Relaxed structures: P42/mnm ZnF2(101) on R-3m RbErS2(10-14)

4 cells of ZnF2(101) on 3 of RbErS2(10-14), with [010] along [3-2-1-1]; the film is strained by +4.2% and −2.9% in the plane and −0.6% along its normal. The learned potential PET-MAD placed the film on the substrate, for up to three pairs of terminations. DFT then relaxed up to 6 Å on each side of the interface, with the rest of the substrate held and the rest of the film rigid, and the same atoms of each slab alone.

The interface (21 Er, 112 F, 21 Rb, 42 S and 56 Zn atoms), relaxed in r2SCAN+rVV10:
252
Lattice="3.9993 8.9001 0 -7.9986 8.9001 0 0 0 50.4" pbc="T T F"
Rb -3.993 6.866 6.508
Rb 0.006 6.866 6.508
Rb -3.993 15.766 6.508
S -5.997 9.522 6.556
S -1.998 9.522 6.556
S 2.002 9.522 6.556
Er 0 2.354 7
S -1.999 4.267 6.987
Er -3.999 11.254 7
Er 0 11.254 7
S -5.998 13.167 6.987
S -1.999 13.167 6.987
S 0.001 2.446 9.645
S -3.999 11.346 9.645
S 0.001 11.346 9.645
Rb -5.997 8.732 9.739
Rb -1.997 8.732 9.739
Rb 2.002 8.732 9.739
Er -2 4.362 9.751
Er -6 13.262 9.751
Er -2 13.262 9.751
S -3.999 6.201 9.961
S 0 6.201 9.961
S -3.999 15.101 9.961
S -2 4.314 12.537
S -5.999 13.214 12.537
S -2 13.214 12.537
Rb 0 1.712 12.766
Er -3.999 6.162 12.766
Er 0 6.162 12.766
Rb -3.999 10.612 12.766
Rb 0 10.612 12.766
Er -3.999 15.062 12.766
S -5.999 8.009 12.995
S -2 8.009 12.995
S 2 8.009 12.995
S -3.999 6.111 15.498
S 0 6.111 15.498
S -3.999 15.011 15.498
Rb -2 3.509 15.727
Er -5.999 7.959 15.727
Er -2 7.959 15.727
Er 2 7.959 15.727
Rb -5.999 12.409 15.727
Rb -2 12.409 15.727
S 0 0.906 15.956
S -3.999 9.807 15.956
S 0 9.807 15.956
S -5.999 7.908 18.459
S -2 7.908 18.459
S 2 7.908 18.459
Er 0 0.856 18.688
Rb -3.999 5.306 18.688
Rb 0 5.306 18.688
Er -3.999 9.756 18.688
Er 0 9.756 18.688
Rb -3.999 14.206 18.688
S -2 2.704 18.917
S -5.999 11.604 18.917
S -2 11.604 18.917
S 0.042 0.827 21.414
S -4.016 9.715 21.402
S 0.008 9.703 21.434
Er -2.007 2.662 21.645
Er -1.972 11.545 21.646
Er -5.979 11.576 21.632
Rb -5.96 7.094 21.719
Rb 2.015 7.185 21.701
S 0.026 4.565 21.845
Rb -2.015 7.128 21.795
S -3.979 13.456 21.874
S -4.004 4.464 22.064
S -1.831 2.539 24.28
S -2.118 11.34 24.298
S -5.967 11.588 24.382
Er 0.024 4.465 24.512
Rb -4.139 8.819 24.569
Rb -7.836 8.986 24.633
Er -3.946 13.313 24.567
S 2.011 6.463 24.936
Er -0.002 12.967 24.913
Rb -0.021 9.017 24.993
S -2.143 6.004 25.064
S -1.923 15.006 25.169
F 0.593 4.549 26.671
F -4.217 13.36 26.719
F 0.931 11.965 26.819
F -1.422 12.497 26.833
F -6.023 9.318 26.915
F -0.792 1.107 26.971
F -3.445 8.086 26.979
Zn 1.23 6.719 27.095
F -0.512 7.46 27.145
Zn -2.296 6.468 27.341
Zn -1.937 14.401 27.393
Zn -5.783 12.734 27.636
Zn -1.285 2.882 27.672
Zn -4.3 9.522 27.847
Zn -7.673 8.718 27.858
Zn -0.688 11.053 27.862
F 2.79 7.48 28.205
F 0.586 9.642 28.248
F -1.473 4.749 28.326
F -4.111 5.569 28.29
F 0.753 2.806 28.37
F -2.248 9.983 28.394
F -4.53 11.347 28.402
F -2.544 16.006 28.406
F 0.732 6.298 29.176
F -2.055 7.146 29.345
F -2.334 13.321 29.26
F -5.137 13.709 29.319
F -1.38 2.151 29.529
F -4.371 8.709 29.609
F -7.14 9.335 29.621
F -0.081 11.702 29.597
Zn -0.985 5.655 30.106
Zn 2.44 6.671 30.117
Zn -3.898 12.343 30.134
Zn -0.452 13.545 30.111
Zn -2.436 8.945 30.156
Zn 1.014 10.039 30.154
Zn 0.514 2.34 30.27
Zn -6.047 7.786 30.257
F 0.148 4.173 30.921
F -2.597 4.767 30.95
F 2.133 8.521 30.898
F -0.586 9.11 30.914
F -2.838 10.813 30.912
F -3.682 15.742 30.895
F -4.919 6.327 30.989
F -5.576 11.409 30.954
F 0.225 1.411 31.981
F 2.224 5.861 31.981
F -0.523 6.443 31.98
F -2.775 8.086 31.981
F -5.522 8.668 31.98
F 1.476 10.893 31.98
F -0.775 12.536 31.981
F -3.523 13.118 31.98
Zn 0.582 4.94 32.75
Zn -4.417 7.165 32.75
Zn 2.582 9.39 32.75
Zn -2.418 11.615 32.75
Zn -2.915 3.828 32.751
Zn -0.916 8.278 32.751
Zn -5.915 10.503 32.751
Zn -3.915 14.953 32.751
F -1.059 4.019 33.522
F -3.311 5.663 33.52
F 0.941 8.469 33.522
F -1.311 10.113 33.52
F -4.058 10.694 33.522
F -6.31 12.338 33.52
F -2.059 15.144 33.522
F -4.31 16.788 33.52
F -0.978 1.306 34.566
F 1.022 5.756 34.566
F -1.23 7.399 34.568
F -3.978 7.981 34.566
F -6.229 9.624 34.568
F 0.77 11.849 34.568
F -1.978 12.431 34.566
F -4.229 14.074 34.568
Zn -1.37 3.14 35.337
Zn -2.872 6.477 35.337
Zn 0.629 7.59 35.337
Zn -4.37 9.815 35.337
Zn -0.873 10.927 35.337
Zn -5.872 13.152 35.337
Zn -2.37 14.265 35.337
Zn -3.872 17.602 35.337
F 0.486 3.332 36.109
F -1.766 4.975 36.107
F -4.513 5.557 36.109
F 2.486 7.782 36.109
F 0.234 9.425 36.107
F -2.513 10.007 36.109
F -4.765 11.65 36.107
F -2.765 16.1 36.107
F -1.684 2.261 37.154
F 0.315 6.711 37.154
F -2.432 7.293 37.153
F -4.684 8.936 37.154
F -7.432 9.518 37.153
F -0.433 11.743 37.153
F -2.684 13.386 37.154
F -5.432 13.968 37.153
Zn 0.175 2.453 37.924
Zn -1.327 5.789 37.923
Zn 2.174 6.903 37.924
Zn -6.326 8.014 37.923
Zn -2.825 9.128 37.924
Zn 0.672 10.239 37.923
Zn -4.327 12.464 37.923
Zn -0.825 13.578 37.924
F -0.22 4.287 38.693
F -2.968 4.869 38.696
F -5.22 6.513 38.693
F 1.779 8.738 38.693
F -0.968 9.319 38.696
F -3.22 10.963 38.693
F -5.967 11.544 38.696
F -3.968 15.994 38.696
F -0.135 1.597 39.755
F 1.865 6.047 39.755
F -0.89 6.597 39.751
F -3.134 8.272 39.755
F -5.889 8.822 39.751
F 1.11 11.047 39.751
F -1.135 12.722 39.755
F -3.889 13.272 39.751
Zn -3.274 3.958 40.517
Zn 0.25 5.128 40.516
Zn -4.749 7.353 40.516
Zn -1.275 8.409 40.517
Zn 2.249 9.578 40.516
Zn -6.274 10.633 40.517
Zn -2.75 11.803 40.516
Zn -4.274 15.083 40.517
F 1.38 3.601 41.177
F -1.378 4.141 41.174
F -3.619 5.826 41.177
F 3.379 8.051 41.177
F 0.622 8.591 41.174
F -1.62 10.276 41.177
F -4.377 10.816 41.174
F -2.378 15.267 41.174
F -1.252 1.44 42.393
F 0.748 5.89 42.393
F -1.508 7.536 42.392
F -4.252 8.115 42.393
F -6.507 9.761 42.392
F 0.491 11.986 42.392
F -2.252 12.565 42.393
F -4.508 14.211 42.392
Zn -1.561 3.383 43.021
Zn 1.827 4.249 43.023
Zn -3.172 6.474 43.023
Zn 0.439 7.833 43.021
Zn 3.827 8.699 43.023
Zn -4.56 10.058 43.021
Zn -1.172 10.924 43.023
Zn -2.561 14.508 43.021
F 0.19 3.484 43.775
F -2.083 5.105 43.783
F -4.809 5.709 43.775
F 2.19 7.934 43.775
F -0.083 9.556 43.783
F -2.81 10.159 43.775
F -5.082 11.78 43.783
F -3.083 16.23 43.783

The strained slab of P42/mnm ZnF2(101) alone (112 F and 56 Zn atoms), relaxed in r2SCAN+rVV10:
168
Lattice="3.9993 8.9001 0 -7.9986 8.9001 0 0 0 30.24" pbc="T T F"
F -0.621 1.181 6.676
F 1.377 5.629 6.674
F -0.893 7.256 6.685
F -3.621 7.857 6.673
F -5.891 9.481 6.684
F 1.107 11.708 6.684
F -1.622 12.304 6.675
F -3.892 13.933 6.684
Zn -1.139 2.904 7.436
Zn -2.53 6.49 7.434
Zn 0.86 7.352 7.436
Zn -7.526 8.715 7.436
Zn -4.139 9.579 7.435
Zn -0.527 10.939 7.436
Zn -5.528 13.165 7.435
Zn -2.139 14.028 7.435
F 0.81 3.2 8.065
F -1.451 4.849 8.063
F -4.191 5.426 8.066
F 2.809 7.651 8.063
F 0.55 9.296 8.063
F -2.188 9.874 8.064
F -4.452 11.523 8.064
F -2.449 15.973 8.063
F -1.321 2.138 9.283
F 0.676 6.589 9.282
F -2.079 7.135 9.282
F -4.323 8.815 9.283
F -7.077 9.361 9.283
F -0.08 11.585 9.283
F -2.321 13.263 9.28
F -5.08 13.809 9.283
Zn 0.576 2.327 9.942
Zn -0.952 5.607 9.942
Zn 2.574 6.776 9.941
Zn -5.951 7.832 9.942
Zn -2.424 9.001 9.941
Zn 1.049 10.057 9.942
Zn -3.95 12.282 9.941
Zn -0.425 13.451 9.941
F 0.187 4.137 10.708
F -2.563 4.686 10.702
F -4.813 6.361 10.708
F 2.187 8.586 10.707
F -0.563 9.138 10.702
F -2.812 10.811 10.709
F -5.562 11.363 10.702
F -3.564 15.812 10.703
F 0.268 1.417 11.765
F 2.268 5.867 11.765
F -0.48 6.449 11.764
F -2.731 8.092 11.765
F -5.479 8.674 11.764
F 1.52 10.899 11.764
F -0.731 12.542 11.765
F -3.479 13.124 11.764
Zn -2.872 3.834 12.534
Zn 0.625 4.945 12.534
Zn -4.374 7.171 12.534
Zn -0.872 8.284 12.534
Zn 2.625 9.396 12.534
Zn -5.871 10.509 12.534
Zn -2.374 11.621 12.534
Zn -3.872 14.959 12.534
F -1.015 4.025 13.306
F -3.267 5.669 13.304
F 0.985 8.475 13.306
F -1.267 10.119 13.304
F -4.015 10.7 13.306
F -6.266 12.344 13.304
F -2.015 15.15 13.306
F -4.267 16.794 13.304
F -0.934 1.311 14.35
F 1.065 5.761 14.35
F -1.186 7.404 14.352
F -3.934 7.986 14.35
F -6.185 9.63 14.352
F 0.814 11.855 14.352
F -1.934 12.437 14.35
F -4.186 14.08 14.352
Zn -1.327 3.146 15.121
Zn -2.829 6.483 15.12
Zn 0.673 7.596 15.121
Zn -4.326 9.821 15.121
Zn -0.829 10.933 15.12
Zn -5.828 13.158 15.12
Zn -2.327 14.271 15.121
Zn -3.828 17.608 15.12
F 0.53 3.337 15.893
F -1.722 4.981 15.891
F -4.469 5.562 15.893
F 2.53 7.787 15.893
F 0.278 9.431 15.891
F -2.47 10.012 15.893
F -4.721 11.656 15.891
F -2.722 16.106 15.891
F -1.641 2.267 16.938
F 0.359 6.717 16.938
F -2.389 7.299 16.937
F -4.64 8.942 16.938
F -7.388 9.524 16.937
F -0.389 11.749 16.937
F -2.64 13.392 16.938
F -5.388 13.974 16.937
Zn 0.218 2.458 17.707
Zn -1.284 5.795 17.707
Zn 2.218 6.908 17.707
Zn -6.283 8.02 17.707
Zn -2.781 9.134 17.707
Zn 0.716 10.245 17.707
Zn -4.283 12.47 17.707
Zn -0.782 13.584 17.707
F -0.177 4.293 18.477
F -2.924 4.875 18.479
F -5.176 6.518 18.477
F 1.823 8.743 18.477
F -0.924 9.325 18.479
F -3.176 10.968 18.477
F -5.924 11.55 18.479
F -3.924 16 18.479
F -0.091 1.602 19.539
F 1.908 6.052 19.539
F -0.846 6.603 19.535
F -3.091 8.278 19.539
F -5.845 8.828 19.535
F 1.154 11.053 19.535
F -1.091 12.728 19.539
F -3.845 13.278 19.535
Zn -3.231 3.964 20.301
Zn 0.293 5.134 20.299
Zn -4.706 7.359 20.299
Zn -1.231 8.414 20.301
Zn 2.293 9.584 20.299
Zn -6.23 10.639 20.301
Zn -2.706 11.809 20.299
Zn -4.231 15.089 20.301
F 1.423 3.607 20.961
F -1.334 4.147 20.957
F -3.576 5.832 20.961
F 3.423 8.057 20.961
F 0.665 8.597 20.957
F -1.576 10.282 20.961
F -4.334 10.822 20.957
F -2.334 15.272 20.957
F -1.208 1.446 22.177
F 0.791 5.896 22.177
F -1.465 7.542 22.176
F -4.208 8.121 22.177
F -6.464 9.767 22.176
F 0.535 11.992 22.176
F -2.208 12.571 22.177
F -4.464 14.217 22.176
Zn -1.517 3.389 22.804
Zn 1.871 4.254 22.807
Zn -3.129 6.479 22.807
Zn 0.482 7.839 22.804
Zn 3.87 8.704 22.807
Zn -4.517 10.064 22.804
Zn -1.129 10.93 22.807
Zn -2.517 14.514 22.804
F 0.234 3.49 23.558
F -2.039 5.111 23.567
F -4.766 5.715 23.558
F 2.233 7.94 23.558
F -0.04 9.561 23.567
F -2.766 10.165 23.558
F -5.039 11.786 23.567
F -3.039 16.236 23.567
